Relaxed structures from a DFT study of the reaction Br* + H* → HBr(g) (recombinative desorption) at two neighbouring top atoms (Si-Br and Ge-H) on otherwise H-covered Si(111)

They can include metastable forms and reference structures, such as a clean host or a free molecule. Learned potentials proposed many of the starting structures, and made any amorphous part.

A slab (BrGeH17Si71), relaxed in r2SCAN+rVV10 with the first 27 atoms held:
90
Lattice="11.5311 0 0 -5.7655 9.9862 0 0 0 27.5" pbc="T T F"
H 0 0 6
H 3.844 0 6
H 7.687 0 6
H -1.922 3.329 6
H 1.922 3.329 6
H 5.765 3.329 6
H -3.844 6.657 6
H 0 6.657 6
H 3.844 6.657 6
Si 0 0 7.49
Si 3.844 0 7.49
Si 7.687 0 7.49
Si -1.922 3.329 7.49
Si 1.922 3.329 7.49
Si 5.765 3.329 7.49
Si -3.844 6.657 7.49
Si 0 6.657 7.49
Si 3.844 6.657 7.49
Si 0 2.219 8.275
Si 3.844 2.219 8.275
Si 7.687 2.219 8.275
Si -1.922 5.548 8.275
Si 1.922 5.548 8.275
Si 5.766 5.548 8.275
Si -3.844 8.877 8.275
Si 0 8.877 8.275
Si 3.844 8.877 8.275
Si 0 2.218 10.624
Si 3.845 2.218 10.624
Si 7.687 2.22 10.625
Si -1.923 5.548 10.625
Si 1.923 5.549 10.624
Si 5.766 5.549 10.623
Si -3.844 8.878 10.623
Si -0.001 8.878 10.625
Si 3.845 8.877 10.624
Si 1.923 1.109 11.41
Si 5.767 1.11 11.411
Si 9.61 1.11 11.413
Si 0 4.438 11.41
Si 3.845 4.438 11.408
Si 7.688 4.439 11.409
Si -1.921 7.767 11.408
Si 1.922 7.769 11.41
Si 5.766 7.767 11.407
Si 1.924 1.109 13.764
Si 5.767 1.11 13.764
Si 9.609 1.11 13.767
Si -0.001 4.437 13.764
Si 3.847 4.439 13.759
Si 7.686 4.439 13.762
Si -1.923 7.77 13.76
Si 1.922 7.77 13.763
Si 5.77 7.77 13.759
Si 1.924 3.33 14.543
Si 0 6.658 14.542
Si 3.847 6.658 14.542
Si 0.002 0 14.551
Si 3.845 0.001 14.552
Si 7.689 0.001 14.554
Si -1.923 3.33 14.552
Si 5.767 3.329 14.552
Si -3.843 6.657 14.551
Si 3.845 0.002 16.904
Si 7.689 0.001 16.908
Si 1.945 3.33 16.894
Si 5.766 3.331 16.905
Si 9.588 3.344 16.901
Si -3.842 6.658 16.904
Si -0.01 6.663 16.895
Si 3.858 6.666 16.895
Si 5.769 9.964 16.901
Si 1.928 5.555 17.615
Ge -0.002 2.221 17.694
Si 3.853 2.22 17.675
Si 7.684 2.221 17.67
Si 5.77 5.547 17.672
Si -1.924 5.552 17.672
Si -3.839 8.872 17.67
Si 0.002 8.878 17.673
Si 3.844 8.876 17.674
H 0.008 2.219 19.231
H 3.844 2.217 19.169
H 7.686 2.227 19.165
H -1.925 5.556 19.167
H 5.77 5.553 19.167
H -3.841 8.872 19.165
H -0.003 8.874 19.167
H 3.855 8.872 19.168
Br 1.928 5.558 19.872

A slab (GeH18Si71), relaxed in r2SCAN+rVV10 with the first 27 atoms held:
90
Lattice="11.5311 0 0 -5.7655 9.9862 0 0 0 27.5" pbc="T T F"
H 0 0 6
H 3.844 0 6
H 7.687 0 6
H -1.922 3.329 6
H 1.922 3.329 6
H 5.765 3.329 6
H -3.844 6.657 6
H 0 6.657 6
H 3.844 6.657 6
Si 0 0 7.49
Si 3.844 0 7.49
Si 7.687 0 7.49
Si -1.922 3.329 7.49
Si 1.922 3.329 7.49
Si 5.765 3.329 7.49
Si -3.844 6.657 7.49
Si 0 6.657 7.49
Si 3.844 6.657 7.49
Si 0 2.219 8.275
Si 3.844 2.219 8.275
Si 7.687 2.219 8.275
Si -1.922 5.548 8.275
Si 1.922 5.548 8.275
Si 5.766 5.548 8.275
Si -3.844 8.877 8.275
Si 0 8.877 8.275
Si 3.844 8.877 8.275
Si 0 2.219 10.625
Si 3.844 2.219 10.624
Si 7.688 2.219 10.624
Si -1.921 5.548 10.624
Si 1.922 5.548 10.624
Si 5.766 5.548 10.623
Si -3.843 8.877 10.624
Si 0 8.876 10.624
Si 3.844 8.877 10.624
Si 1.922 1.109 11.412
Si 5.766 1.109 11.41
Si 9.61 1.109 11.412
Si 0.001 4.437 11.412
Si 3.845 4.438 11.408
Si 7.688 4.438 11.408
Si -1.921 7.767 11.41
Si 1.923 7.767 11.41
Si 5.766 7.766 11.408
Si 1.923 1.108 13.766
Si 5.767 1.108 13.763
Si 9.611 1.109 13.766
Si 0.001 4.437 13.766
Si 3.846 4.438 13.76
Si 7.688 4.438 13.76
Si -1.92 7.766 13.763
Si 1.923 7.766 13.763
Si 5.767 7.765 13.76
Si 5.767 3.328 14.548
Si -3.842 6.656 14.548
Si 0.002 6.656 14.549
Si 3.846 6.656 14.547
Si -1.922 3.329 14.55
Si 1.926 3.328 14.55
Si -5.764 9.982 14.55
Si -1.92 9.985 14.55
Si 1.924 9.985 14.55
Si 1.946 3.339 16.9
Si 5.768 3.327 16.899
Si 9.589 3.34 16.9
Si -3.842 6.656 16.899
Si 0.002 6.655 16.901
Si 3.846 6.655 16.898
Si -1.92 9.984 16.902
Si 1.925 9.985 16.902
Si 5.768 9.959 16.899
Ge 0.002 2.217 17.686
Si 3.853 2.217 17.665
Si 7.683 2.217 17.666
Si 5.768 5.546 17.663
Si -1.922 5.551 17.665
Si 1.928 5.551 17.664
Si -3.838 8.869 17.665
Si 0.003 8.874 17.663
Si 3.844 8.868 17.664
H 0.002 2.217 19.224
H 3.853 2.219 19.161
H 7.684 2.219 19.162
H -1.922 5.549 19.16
H 1.929 5.549 19.159
H 5.768 5.546 19.158
H -3.84 8.869 19.161
H 0.003 8.873 19.159
H 3.846 8.868 19.16
